Relaxed structures from a DFT study of Ti(NMe2)4 adsorbed on bare AlN(10-10)

They can include metastable forms and reference structures, such as a clean host or a free molecule. Learned potentials proposed many of the starting structures, and made any amorphous part.

A slab (Al88C8H24N92Ti), relaxed in r2SCAN+rVV10 with the first 88 atoms held:
213
Lattice="13.624 0 0 -4.8548 12.4616 0 0 0 33" pbc="T T F"
N 3.315 0.979 5
N 9.066 2.111 5
N 1.194 3.244 5
N 6.945 4.377 5
N -0.928 5.51 5
N 4.824 6.643 5
N 10.575 7.776 5
N 2.703 8.909 5
N 8.454 10.042 5
N 0.581 11.175 5
N 6.333 12.307 5
Al 12.464 1.041 5.201
Al 4.592 2.174 5.201
Al 10.343 3.307 5.201
Al 2.47 4.44 5.201
Al 8.222 5.573 5.201
Al 0.349 6.705 5.201
Al 6.101 7.838 5.201
Al -1.772 8.971 5.201
Al 3.979 10.104 5.201
Al -3.893 11.237 5.201
Al 1.858 12.37 5.201
N 0.442 0.414 5.84
Al 9.7 0.579 5.763
N 6.193 1.547 5.84
Al 1.828 1.712 5.763
N 11.944 2.68 5.84
Al 7.579 2.845 5.763
N 4.072 3.813 5.84
Al -0.294 3.978 5.763
N 9.823 4.946 5.84
Al 5.458 5.111 5.763
N 1.95 6.079 5.84
Al -2.415 6.244 5.763
N 7.702 7.212 5.84
Al 3.337 7.377 5.763
N -0.171 8.345 5.84
Al 9.088 8.509 5.763
N 5.581 9.477 5.84
Al 1.215 9.642 5.763
N -2.292 10.61 5.84
Al 6.967 10.775 5.763
N 3.459 11.743 5.84
Al -0.906 11.908 5.763
N 10.11 0.962 7.64
N 2.237 2.095 7.64
N 7.988 3.228 7.64
N 0.116 4.361 7.64
N 5.867 5.494 7.64
N -2.006 6.627 7.64
N 3.746 7.759 7.64
N 9.497 8.892 7.64
N 1.625 10.025 7.64
N 7.376 11.158 7.64
N -0.497 12.291 7.64
Al 5.735 1.119 7.68
Al 11.487 2.252 7.68
Al 3.614 3.384 7.68
Al 9.365 4.517 7.68
Al 1.493 5.65 7.68
Al 7.244 6.783 7.68
Al -0.628 7.916 7.68
Al 5.123 9.049 7.68
Al -2.75 10.182 7.68
Al 3.002 11.315 7.68
Al 8.753 12.447 7.68
N 7.236 0.398 8.535
Al 2.873 0.565 8.512
N 12.988 1.531 8.535
Al 8.625 1.698 8.512
N 5.115 2.664 8.535
Al 0.752 2.831 8.512
N 10.866 3.797 8.535
Al 6.503 3.964 8.512
N 2.994 4.929 8.535
Al -1.369 5.096 8.512
N 8.745 6.062 8.535
Al 4.382 6.229 8.512
N 0.872 7.195 8.535
Al 10.133 7.362 8.512
N 6.624 8.328 8.535
Al 2.261 8.495 8.512
N -1.249 9.461 8.535
Al 8.012 9.628 8.512
N 4.503 10.594 8.535
Al 0.14 10.761 8.512
N -3.37 11.727 8.535
Al 5.891 11.894 8.512
N 3.297 0.968 10.325
Al 12.562 1.131 10.345
N 9.049 2.098 10.319
Al 4.684 2.268 10.347
N 1.172 3.238 10.324
Al 10.44 3.397 10.345
N 6.927 4.366 10.321
Al 2.558 4.535 10.348
N -0.943 5.496 10.316
Al 8.322 5.662 10.347
N 4.796 6.634 10.33
Al 0.438 6.786 10.334
N 10.57 7.749 10.332
Al 6.194 7.926 10.346
N 2.69 8.899 10.312
Al -1.67 9.052 10.348
N 8.443 10.023 10.323
Al 4.075 10.195 10.341
N 0.567 11.153 10.327
Al -3.794 11.325 10.344
N 6.32 12.288 10.321
Al 1.951 12.46 10.345
N 0.427 0.392 11.215
Al 9.674 0.554 11.17
N 6.17 1.532 11.218
Al 1.794 1.694 11.177
N 11.921 2.655 11.205
Al 7.551 2.821 11.174
N 4.044 3.8 11.224
Al -0.341 3.958 11.197
N 9.801 4.925 11.216
Al 5.425 5.087 11.169
N 1.922 6.079 11.233
Al 11.194 6.195 11.211
N 7.682 7.194 11.218
Al 3.298 7.377 11.198
N -0.173 8.309 11.229
Al 9.067 8.476 11.174
N 5.557 9.456 11.219
Al 1.206 9.608 11.193
N -2.307 10.588 11.215
Al 6.939 10.743 11.172
N 3.44 11.726 11.21
Al -0.932 11.883 11.173
N 10.128 0.975 13.002
N 2.248 2.121 13.028
N 8.003 3.246 13.009
N 0.122 4.38 12.998
N 5.88 5.514 13.009
N -1.976 6.627 13.044
N 3.727 7.79 13.03
N 9.523 8.903 13.022
N 1.651 10.023 13.003
N 7.398 11.165 13.011
N -0.476 12.322 13.015
Al 0.011 0.005 13.088
Al 5.766 1.156 13.096
Al 11.509 2.291 13.079
Al 3.635 3.416 13.099
Al 9.417 4.53 13.094
Al 1.504 5.652 13.058
Al 7.272 6.804 13.091
Al -0.62 7.936 13.058
Al 5.138 9.071 13.091
Al -2.713 10.203 13.085
Al 3.028 11.339 13.075
Al 2.773 0.477 13.648
Al 8.537 1.612 13.647
Al 0.63 2.747 13.648
Al 6.41 3.879 13.648
Al 4.283 6.158 13.619
Al 10.035 7.248 13.637
Al 7.912 9.525 13.646
Al 0.072 10.684 13.629
Al 5.798 11.805 13.638
N 12.991 1.529 13.842
N -1.2 9.483 13.826
N 7.255 0.414 13.854
N 5.126 2.69 13.869
N 10.883 3.8 13.852
Al -1.415 5.026 13.911
N 2.999 4.966 13.862
N 8.752 6.062 13.859
N 6.629 8.336 13.86
Al 2.228 8.494 13.904
N 4.517 10.613 13.859
N -3.35 11.732 13.862
N 0.86 7.179 13.99
H 0.983 4.117 15.619
N -0.766 5.339 15.726
H -2.3 8.084 15.651
H -0.573 3.212 15.834
N 2.269 8.732 15.794
H 2.536 10.854 15.794
H 0.837 10.292 15.941
Ti 0.636 7.115 16.006
C -0.01 4.122 16.095
H 3.098 5.288 16.111
H 3.948 7.467 16.084
H 4.307 9.195 16.168
C 1.881 10.085 16.221
H 10.938 6.072 16.298
C 3.563 8.433 16.423
H -2.115 9.624 16.449
H 11.184 4.366 16.594
C -1.945 5.342 16.621
C -2.006 8.543 16.596
N -0.646 8.185 16.924
H 0.18 4.084 17.172
C 2.817 5.353 17.164
N 1.628 6.162 17.345
H 1.921 10.179 17.312
H -2.694 8.213 17.388
H 2.637 4.324 17.51
H 3.462 8.369 17.514
H -1.659 5.575 17.653
H 3.659 5.745 17.751
H -0.387 9.916 18.096
C -0.262 8.828 18.169
H 0.779 8.628 18.421
C 1.176 6.061 18.721
H 0.193 6.505 18.862
H 1.109 5.007 19.024
H -0.889 8.481 19.003
H 1.88 6.546 19.413

A slab (Al88C8H24N92Ti), relaxed in r2SCAN+rVV10 with the first 88 atoms held:
213
Lattice="13.624 0 0 -4.8548 12.4616 0 0 0 33" pbc="T T F"
N 3.315 0.979 5
N 9.066 2.111 5
N 1.194 3.244 5
N 6.945 4.377 5
N -0.928 5.51 5
N 4.824 6.643 5
N 10.575 7.776 5
N 2.703 8.909 5
N 8.454 10.042 5
N 0.581 11.175 5
N 6.333 12.307 5
Al 12.464 1.041 5.201
Al 4.592 2.174 5.201
Al 10.343 3.307 5.201
Al 2.47 4.44 5.201
Al 8.222 5.573 5.201
Al 0.349 6.705 5.201
Al 6.101 7.838 5.201
Al -1.772 8.971 5.201
Al 3.979 10.104 5.201
Al -3.893 11.237 5.201
Al 1.858 12.37 5.201
N 0.442 0.414 5.84
Al 9.7 0.579 5.763
N 6.193 1.547 5.84
Al 1.828 1.712 5.763
N 11.944 2.68 5.84
Al 7.579 2.845 5.763
N 4.072 3.813 5.84
Al -0.294 3.978 5.763
N 9.823 4.946 5.84
Al 5.458 5.111 5.763
N 1.95 6.079 5.84
Al -2.415 6.244 5.763
N 7.702 7.212 5.84
Al 3.337 7.377 5.763
N -0.171 8.345 5.84
Al 9.088 8.509 5.763
N 5.581 9.477 5.84
Al 1.215 9.642 5.763
N -2.292 10.61 5.84
Al 6.967 10.775 5.763
N 3.459 11.743 5.84
Al -0.906 11.908 5.763
N 10.11 0.962 7.64
N 2.237 2.095 7.64
N 7.988 3.228 7.64
N 0.116 4.361 7.64
N 5.867 5.494 7.64
N -2.006 6.627 7.64
N 3.746 7.759 7.64
N 9.497 8.892 7.64
N 1.625 10.025 7.64
N 7.376 11.158 7.64
N -0.497 12.291 7.64
Al 5.735 1.119 7.68
Al 11.487 2.252 7.68
Al 3.614 3.384 7.68
Al 9.365 4.517 7.68
Al 1.493 5.65 7.68
Al 7.244 6.783 7.68
Al -0.628 7.916 7.68
Al 5.123 9.049 7.68
Al -2.75 10.182 7.68
Al 3.002 11.315 7.68
Al 8.753 12.447 7.68
N 7.236 0.398 8.535
Al 2.873 0.565 8.512
N 12.988 1.531 8.535
Al 8.625 1.698 8.512
N 5.115 2.664 8.535
Al 0.752 2.831 8.512
N 10.866 3.797 8.535
Al 6.503 3.964 8.512
N 2.994 4.929 8.535
Al -1.369 5.096 8.512
N 8.745 6.062 8.535
Al 4.382 6.229 8.512
N 0.872 7.195 8.535
Al 10.133 7.362 8.512
N 6.624 8.328 8.535
Al 2.261 8.495 8.512
N -1.249 9.461 8.535
Al 8.012 9.628 8.512
N 4.503 10.594 8.535
Al 0.14 10.761 8.512
N -3.37 11.727 8.535
Al 5.891 11.894 8.512
Al 6.809 -0.001 10.341
N 3.3 0.957 10.326
Al 12.564 1.129 10.344
N 9.054 2.092 10.321
Al 4.685 2.264 10.345
N 1.176 3.234 10.325
Al 10.441 3.397 10.345
N 6.928 4.364 10.319
Al 2.563 4.534 10.347
N -0.949 5.503 10.324
Al 8.319 5.663 10.345
N 4.806 6.632 10.321
Al 0.436 6.801 10.348
N 10.56 7.762 10.316
Al 6.201 7.928 10.347
N 2.675 8.9 10.33
Al -1.683 9.052 10.334
N 8.45 10.015 10.332
Al 4.073 10.192 10.346
N 0.569 11.165 10.312
Al -3.791 11.318 10.348
N 6.322 12.289 10.323
N 0.427 0.392 11.215
Al 9.673 0.547 11.172
N 6.174 1.531 11.21
Al 1.801 1.687 11.173
N 11.93 2.658 11.215
Al 7.553 2.82 11.17
N 4.049 3.798 11.218
Al -0.327 3.96 11.177
N 9.8 4.921 11.205
Al 5.43 5.087 11.174
N 1.923 6.066 11.224
Al 11.163 6.225 11.197
N 7.68 7.191 11.216
Al 3.304 7.353 11.169
N -0.199 8.345 11.233
Al 9.073 8.461 11.211
N 5.561 9.46 11.218
Al 1.177 9.643 11.198
N -2.294 10.576 11.229
Al 6.946 10.742 11.174
N 3.436 11.722 11.219
Al -0.915 11.875 11.192
N 10.132 0.969 13.012
N 2.258 2.126 13.015
N 8.008 3.241 13.002
N 0.128 4.387 13.028
N 5.883 5.512 13.009
N -1.999 6.646 12.997
N 3.76 7.78 13.008
N 9.528 8.893 13.044
N 1.607 10.056 13.03
N 7.402 11.169 13.022
N -0.47 12.29 13.002
Al 0.021 0.008 13.085
Al 5.762 1.144 13.074
Al 11.514 2.272 13.088
Al 3.645 3.423 13.096
Al 9.388 4.558 13.08
Al 1.514 5.683 13.099
Al 7.296 6.796 13.094
Al -0.617 7.918 13.058
Al 5.151 9.071 13.091
Al -2.741 10.203 13.058
Al 3.018 11.338 13.091
Al 2.806 0.489 13.629
Al 8.532 1.61 13.638
Al 0.652 2.743 13.648
Al 6.416 3.878 13.647
Al -1.491 5.014 13.648
Al 4.29 6.146 13.648
Al 2.162 8.425 13.619
Al 7.914 9.515 13.637
Al 5.792 11.792 13.646
N 10.871 3.795 13.842
N -3.321 11.749 13.825
N 7.251 0.417 13.858
N 13.008 1.537 13.862
N 5.135 2.68 13.854
N 3.006 4.956 13.869
N 8.764 6.067 13.853
N 0.879 7.233 13.862
Al 10.09 7.292 13.912
N 6.631 8.329 13.859
N 4.508 10.602 13.86
Al 0.107 10.761 13.904
N -1.26 9.446 13.99
H -1.12 6.397 15.61
N -2.879 7.604 15.726
H 9.194 10.329 15.65
H 5.266 0.664 15.79
H 10.954 5.477 15.827
N 0.148 11.004 15.793
H 3.568 0.1 15.934
Ti -1.486 9.385 16.005
C -2.112 6.391 16.088
H 0.981 7.566 16.113
H 1.834 9.748 16.08
H 2.181 11.478 16.171
C -0.243 12.357 16.217
H 8.826 8.326 16.314
C 1.442 10.71 16.423
H -4.252 11.879 16.43
H 9.08 6.618 16.599
C 9.571 7.596 16.629
C -4.136 10.801 16.589
N -2.773 10.454 16.918
H -1.919 6.351 17.164
C 0.702 7.634 17.166
N -0.49 8.438 17.345
H -0.205 12.453 17.307
H 8.804 10.476 17.386
H 0.528 6.606 17.517
H 1.341 10.642 17.514
H 9.863 7.823 17.661
H 1.544 8.034 17.749
H -2.523 12.19 18.083
C -2.393 11.102 18.16
H -1.35 10.909 18.413
C -0.942 8.339 18.721
H -1.926 8.779 18.862
H -1.004 7.285 19.027
H -3.018 10.755 18.995
H -0.239 8.829 19.413

A slab (Al88C8H24N92Ti), relaxed in r2SCAN+rVV10 with the first 88 atoms held:
213
Lattice="13.624 0 0 -4.8548 12.4616 0 0 0 33" pbc="T T F"
N 3.315 0.979 5
N 9.066 2.111 5
N 1.194 3.244 5
N 6.945 4.377 5
N -0.928 5.51 5
N 4.824 6.643 5
N 10.575 7.776 5
N 2.703 8.909 5
N 8.454 10.042 5
N 0.581 11.175 5
N 6.333 12.307 5
Al 12.464 1.041 5.201
Al 4.592 2.174 5.201
Al 10.343 3.307 5.201
Al 2.47 4.44 5.201
Al 8.222 5.573 5.201
Al 0.349 6.705 5.201
Al 6.101 7.838 5.201
Al -1.772 8.971 5.201
Al 3.979 10.104 5.201
Al -3.893 11.237 5.201
Al 1.858 12.37 5.201
N 0.442 0.414 5.84
Al 9.7 0.579 5.763
N 6.193 1.547 5.84
Al 1.828 1.712 5.763
N 11.944 2.68 5.84
Al 7.579 2.845 5.763
N 4.072 3.813 5.84
Al -0.294 3.978 5.763
N 9.823 4.946 5.84
Al 5.458 5.111 5.763
N 1.95 6.079 5.84
Al -2.415 6.244 5.763
N 7.702 7.212 5.84
Al 3.337 7.377 5.763
N -0.171 8.345 5.84
Al 9.088 8.509 5.763
N 5.581 9.477 5.84
Al 1.215 9.642 5.763
N -2.292 10.61 5.84
Al 6.967 10.775 5.763
N 3.459 11.743 5.84
Al -0.906 11.908 5.763
N 10.11 0.962 7.64
N 2.237 2.095 7.64
N 7.988 3.228 7.64
N 0.116 4.361 7.64
N 5.867 5.494 7.64
N -2.006 6.627 7.64
N 3.746 7.759 7.64
N 9.497 8.892 7.64
N 1.625 10.025 7.64
N 7.376 11.158 7.64
N -0.497 12.291 7.64
Al 5.735 1.119 7.68
Al 11.487 2.252 7.68
Al 3.614 3.384 7.68
Al 9.365 4.517 7.68
Al 1.493 5.65 7.68
Al 7.244 6.783 7.68
Al -0.628 7.916 7.68
Al 5.123 9.049 7.68
Al -2.75 10.182 7.68
Al 3.002 11.315 7.68
Al 8.753 12.447 7.68
N 7.236 0.398 8.535
Al 2.873 0.565 8.512
N 12.988 1.531 8.535
Al 8.625 1.698 8.512
N 5.115 2.664 8.535
Al 0.752 2.831 8.512
N 10.866 3.797 8.535
Al 6.503 3.964 8.512
N 2.994 4.929 8.535
Al -1.369 5.096 8.512
N 8.745 6.062 8.535
Al 4.382 6.229 8.512
N 0.872 7.195 8.535
Al 10.133 7.362 8.512
N 6.624 8.328 8.535
Al 2.261 8.495 8.512
N -1.249 9.461 8.535
Al 8.012 9.628 8.512
N 4.503 10.594 8.535
Al 0.14 10.761 8.512
N -3.37 11.727 8.535
Al 5.891 11.894 8.512
N 3.312 0.954 10.323
Al 12.568 1.137 10.341
N 9.054 2.112 10.309
N 1.185 3.224 10.323
Al 10.44 3.408 10.342
N 6.934 4.349 10.345
N -0.947 5.491 10.321
N 4.801 6.638 10.332
Al 0.446 6.792 10.348
N 10.551 7.755 10.322
N 2.678 8.9 10.323
Al -1.678 9.055 10.345
N 8.427 10.03 10.329
Al 4.065 10.176 10.314
N 0.572 11.146 10.322
Al -3.795 11.324 10.345
N 6.323 12.302 10.312
Al 1.934 12.452 10.313
Al 4.697 2.257 10.352
Al 2.573 4.53 10.351
Al 8.314 5.663 10.356
Al 6.184 7.937 10.36
N 3.46 11.743 11.148
N 0.422 0.394 11.218
Al 9.688 0.589 11.156
N 6.2 1.509 11.233
Al 1.812 1.68 11.176
N 11.927 2.667 11.207
Al 7.581 2.805 11.221
N 4.061 3.788 11.224
Al -0.313 3.955 11.174
N 9.793 4.921 11.238
Al 5.43 5.089 11.185
N 1.932 6.055 11.215
Al 11.18 6.216 11.184
N 7.671 7.202 11.229
Al 3.288 7.366 11.21
N -0.203 8.311 11.206
Al 9.059 8.484 11.177
Al 1.164 9.59 11.223
N -2.321 10.583 11.209
Al 6.933 10.767 11.174
Al -0.928 11.855 11.194
N 5.537 9.494 11.256
Al 2.983 11.301 12.864
N 10.106 0.98 12.958
N 2.262 2.107 13.023
N 0.144 4.378 13.009
N 5.894 5.514 13.034
N -1.984 6.648 13.012
N 3.758 7.798 13.021
N 9.516 8.909 13.013
N 1.642 10.027 13.021
N 7.358 11.185 13.028
N -0.488 12.299 12.993
Al 0.009 0.015 13.088
Al 5.743 1.112 13.059
Al 11.507 2.283 13.063
N 8.025 3.16 13.09
Al 3.651 3.406 13.101
Al 9.388 4.517 13.125
Al 1.523 5.7 13.098
Al 7.266 6.825 13.109
Al -0.575 7.961 13.094
Al 5.114 9.087 13.113
Al -2.691 10.197 13.09
Al 2.777 0.455 13.643
Al 0.655 2.739 13.639
Al -1.449 5.018 13.65
Al 10.044 7.268 13.65
Al 7.929 9.555 13.643
Al 6.429 3.867 13.652
Al 4.283 6.159 13.658
Al 5.786 11.866 13.658
N 12.994 1.547 13.845
N 5.159 2.661 13.849
N -1.213 9.485 13.847
N 7.217 0.252 13.918
Al 8.597 1.541 13.905
N 10.901 3.811 13.873
N 3.018 4.944 13.857
N 8.755 6.075 13.868
N 0.89 7.213 13.856
Al 2.207 8.447 13.911
N 6.629 8.385 13.868
Al 0.093 10.732 13.879
N -3.369 11.726 13.855
N 4.407 10.719 13.991
H 5.524 1.04 15.453
H 4.969 8.944 15.544
Ti 2.873 11.416 15.517
H 11.04 0.284 15.633
N 9.055 1.107 15.706
N 2.818 8.983 15.691
N 0.605 11.358 15.694
H 3.928 0.374 15.812
H 10.98 2.036 15.786
H 4.209 7.37 15.813
C 5.015 0.263 16.01
C 4.143 8.454 16.046
C 10.465 1.117 16.089
H -0.375 9.535 16.215
H 0.904 8.301 16.347
H 7.259 1.992 16.384
C 8.32 1.96 16.647
H 8.708 2.99 16.63
C 1.93 8.335 16.685
C -0.151 10.501 16.651
H 2.232 7.29 16.818
H 4.897 10.875 16.787
H -1.125 10.963 16.845
H 5.115 0.483 17.077
H 4.308 8.505 17.126
H 10.593 0.978 17.167
N 2.967 11.478 17.415
H 0.371 10.38 17.6
H 8.4 1.591 17.675
H 1.996 8.839 17.657
C 4.336 11.108 17.704
H 4.87 11.919 18.215
H 4.383 10.216 18.341
H 1.266 12.185 18.422
C 2.266 11.817 18.624
H 7.66 0.125 19.195
H 2.176 10.938 19.28
